Relaxed structures: Fm-3m CoSi2(111) on P-3m1 CaO2H2(0001)

1 cell of CoSi2(111) on 1 of CaO2H2(0001), with [1-10] along [11-20]; the film is strained by −4.8% and −4.8% in the plane and +4.5% along its normal. The learned potential PET-MAD placed the film on the substrate, for up to three pairs of terminations. DFT then relaxed up to 6 Å on each side of the interface, with the rest of the substrate held and the rest of the film rigid, and the same atoms of each slab alone.

The strained slab of Fm-3m CoSi2(111) alone (4 Co and 8 Si atoms), relaxed in r2SCAN+rVV10:
12
Lattice="3.5726 0 0 -1.7863 3.094 0 0 0 25.6" pbc="T T F"
Si 1.768 1.027 7.119
Co 1.77 3.088 7.901
Si -0.013 2.055 8.819
Si 1.782 3.081 10.23
Co -0.004 2.05 11.151
Si 1.779 1.021 12.09
Si 0.015 2.039 13.513
Co 1.799 1.008 14.393
Si -1.772 3.071 15.264
Si 1.797 1.006 16.698
Co 1.797 3.067 17.594
Si 0.009 2.038 18.31
